Relaxed structures: Ir3Ga2B

In Ir3Ga2B, every Ir atom was replaced by Pd or Au. Each began in the structure of Ir3Ga2B, and the atoms and the lattice relaxed within its symmetry.

Ir3Ga2B (Pmm2), relaxed in PBEsol (our DFT code):
{"group": "Pmm2", "cell": {"a": 2.823, "b": 2.894, "c": 9.606}, "sites": [["B", "1c", 0.5, 0, 0.5102], ["Ga", "1d", 0.5, 0.5, 0.1727], ["Ga", "1d", 0.5, 0.5, 0.8277], ["Ir", "1a", 0, 0, 0.0007], ["Ir", "1a", 0, 0, 0.3386], ["Ir", "1b", 0, 0.5, 0.602]]}

Ir3Ga2B (Pmm2), relaxed in r2SCAN-L (VASP):
{"group": "Pmm2", "cell": {"a": 2.848, "b": 2.935, "c": 9.655}, "sites": [["B", "1c", 0.5, 0, 0.5104], ["Ga", "1d", 0.5, 0.5, 0.173], ["Ga", "1d", 0.5, 0.5, 0.828], ["Ir", "1a", 0, 0, 0.0003], ["Ir", "1a", 0, 0, 0.3378], ["Ir", "1b", 0, 0.5, 0.6023]]}

Ir3Ga2B (Pmm2), relaxed in HSE06 (our DFT code):
{"group": "Pmm2", "cell": {"a": 2.827, "b": 2.897, "c": 9.605}, "sites": [["B", "1c", 0.5, 0, 0.5102], ["Ga", "1d", 0.5, 0.5, 0.173], ["Ga", "1d", 0.5, 0.5, 0.8278], ["Ir", "1a", 0, 0, 0.001], ["Ir", "1a", 0, 0, 0.3386], ["Ir", "1b", 0, 0.5, 0.6012]]}

Ir3Ga2B (Pmm2), relaxed in HISS+SOC (our DFT code):
{"group": "Pmm2", "cell": {"a": 2.816, "b": 2.884, "c": 9.561}, "sites": [["B", "1c", 0.5, 0, 0.5108], ["Ga", "1d", 0.5, 0.5, 0.1726], ["Ga", "1d", 0.5, 0.5, 0.8279], ["Ir", "1a", 0, 0, 0.0009], ["Ir", "1a", 0, 0, 0.3387], ["Ir", "1b", 0, 0.5, 0.6009]]}

Pd3Ga2B (Pmm2), relaxed in PBEsol (our DFT code):
{"group": "Pmm2", "cell": {"a": 2.88, "b": 3.127, "c": 9.096}, "sites": [["B", "1c", 0.5, 0, 0.5181], ["Ga", "1d", 0.5, 0.5, 0.1731], ["Ga", "1d", 0.5, 0.5, 0.8286], ["Pd", "1a", 0, 0, 0.0045], ["Pd", "1a", 0, 0, 0.3361], ["Pd", "1b", 0, 0.5, 0.5914]]}

Pd3Ga2B (Pmm2), relaxed in r2SCAN-L (VASP):
{"group": "Pmm2", "cell": {"a": 2.907, "b": 3.173, "c": 9.192}, "sites": [["B", "1c", 0.5, 0, 0.5179], ["Ga", "1d", 0.5, 0.5, 0.173], ["Ga", "1d", 0.5, 0.5, 0.8295], ["Pd", "1a", 0, 0, 0.0041], ["Pd", "1a", 0, 0, 0.3359], ["Pd", "1b", 0, 0.5, 0.5915]]}

Pd3Ga2B (Pmm2), relaxed in HSE06 (our DFT code):
{"group": "Pmm2", "cell": {"a": 2.87, "b": 3.178, "c": 9.125}, "sites": [["B", "1c", 0.5, 0, 0.5196], ["Ga", "1d", 0.5, 0.5, 0.1737], ["Ga", "1d", 0.5, 0.5, 0.8276], ["Pd", "1a", 0, 0, 0.005], ["Pd", "1a", 0, 0, 0.3363], ["Pd", "1b", 0, 0.5, 0.5896]]}

Pd3Ga2B (Pmm2), relaxed in HISS+SOC (our DFT code):
{"group": "Pmm2", "cell": {"a": 2.866, "b": 3.164, "c": 9.086}, "sites": [["B", "1c", 0.5, 0, 0.5201], ["Ga", "1d", 0.5, 0.5, 0.1733], ["Ga", "1d", 0.5, 0.5, 0.8275], ["Pd", "1a", 0, 0, 0.0048], ["Pd", "1a", 0, 0, 0.3362], ["Pd", "1b", 0, 0.5, 0.5899]]}

Au3Ga2B (Pmm2), unstable to distortion according to a learned potential, relaxed in PBEsol (our DFT code) (doubtful: two programs disagree under PBEsol):
{"group": "Pmm2", "cell": {"a": 2.792, "b": 3.366, "c": 10.162}, "sites": [["Au", "1a", 0, 0, 0.3485], ["Au", "1a", 0, 0, 0.9856], ["Au", "1b", 0, 0.5, 0.5968], ["B", "1c", 0.5, 0, 0.522], ["Ga", "1d", 0.5, 0.5, 0.1704], ["Ga", "1d", 0.5, 0.5, 0.8285]]}

Au3Ga2B (Pmm2), unstable to distortion according to a learned potential, relaxed in r2SCAN-L (VASP):
{"group": "Pmm2", "cell": {"a": 2.804, "b": 3.459, "c": 10.401}, "sites": [["Au", "1a", 0, 0, 0.3497], ["Au", "1a", 0, 0, 0.9838], ["Au", "1b", 0, 0.5, 0.5956], ["B", "1c", 0.5, 0, 0.5224], ["Ga", "1d", 0.5, 0.5, 0.1714], ["Ga", "1d", 0.5, 0.5, 0.8289]]}

Au3Ga2B (Pmm2), unstable to distortion according to a learned potential, relaxed in HSE06 (our DFT code):
{"group": "Pmm2", "cell": {"a": 2.808, "b": 3.365, "c": 10.32}, "sites": [["Au", "1a", 0, 0, 0.3504], ["Au", "1a", 0, 0, 0.9847], ["Au", "1b", 0, 0.5, 0.597], ["B", "1c", 0.5, 0, 0.5219], ["Ga", "1d", 0.5, 0.5, 0.1702], ["Ga", "1d", 0.5, 0.5, 0.8275]]}

Au3Ga2B (Pmm2), unstable to distortion according to a learned potential, relaxed in HISS+SOC (our DFT code):
{"group": "Pmm2", "cell": {"a": 2.789, "b": 3.347, "c": 10.234}, "sites": [["Au", "1a", 0, 0, 0.3502], ["Au", "1a", 0, 0, 0.9842], ["Au", "1b", 0, 0.5, 0.5979], ["B", "1c", 0.5, 0, 0.5217], ["Ga", "1d", 0.5, 0.5, 0.1701], ["Ga", "1d", 0.5, 0.5, 0.8278]]}

Au3Ga2B (Pmm2), held on the lattice of Ir3Ga2B, relaxed in r2SCAN (our DFT code):
{"group": "Pmm2", "cell": {"a": 2.832, "b": 2.914, "c": 9.605}, "sites": [["Au", "1a", 0, 0, 0.343], ["Au", "1a", 0, 0, 0.9898], ["Au", "1b", 0, 0.5, 0.6079], ["B", "1c", 0.5, 0, 0.5173], ["Ga", "1d", 0.5, 0.5, 0.1694], ["Ga", "1d", 0.5, 0.5, 0.8244]]}

Au3Ga2B (Pmm2), held on the lattice of Ir3Ga2B, relaxed in PBEsol (our DFT code):
{"group": "Pmm2", "cell": {"a": 2.823, "b": 2.894, "c": 9.606}, "sites": [["Au", "1a", 0, 0, 0.3434], ["Au", "1a", 0, 0, 0.9905], ["Au", "1b", 0, 0.5, 0.6076], ["B", "1c", 0.5, 0, 0.5169], ["Ga", "1d", 0.5, 0.5, 0.1695], ["Ga", "1d", 0.5, 0.5, 0.8239]]}

Au3Ga2B (Pmm2), held on the lattice of Ir3Ga2B, relaxed in r2SCAN-L (VASP):
{"group": "Pmm2", "cell": {"a": 2.848, "b": 2.935, "c": 9.655}, "sites": [["Au", "1a", 0, 0, 0.343], ["Au", "1a", 0, 0, 0.9901], ["Au", "1b", 0, 0.5, 0.6076], ["B", "1c", 0.5, 0, 0.5173], ["Ga", "1d", 0.5, 0.5, 0.1692], ["Ga", "1d", 0.5, 0.5, 0.8246]]}

Au3Ga2B (Pmm2), held on the lattice of Ir3Ga2B, relaxed in HSE06 (our DFT code):
{"group": "Pmm2", "cell": {"a": 2.827, "b": 2.897, "c": 9.603}, "sites": [["Au", "1a", 0, 0, 0.3434], ["Au", "1a", 0, 0, 0.99], ["Au", "1b", 0, 0.5, 0.6082], ["B", "1c", 0.5, 0, 0.5172], ["Ga", "1d", 0.5, 0.5, 0.1693], ["Ga", "1d", 0.5, 0.5, 0.8237]]}

Au3Ga2B (Pmm2), held on the lattice of Ir3Ga2B, relaxed in HISS+SOC (our DFT code):
{"group": "Pmm2", "cell": {"a": 2.816, "b": 2.884, "c": 9.562}, "sites": [["Au", "1a", 0, 0, 0.3435], ["Au", "1a", 0, 0, 0.9897], ["Au", "1b", 0, 0.5, 0.6081], ["B", "1c", 0.5, 0, 0.5172], ["Ga", "1d", 0.5, 0.5, 0.1695], ["Ga", "1d", 0.5, 0.5, 0.8237]]}
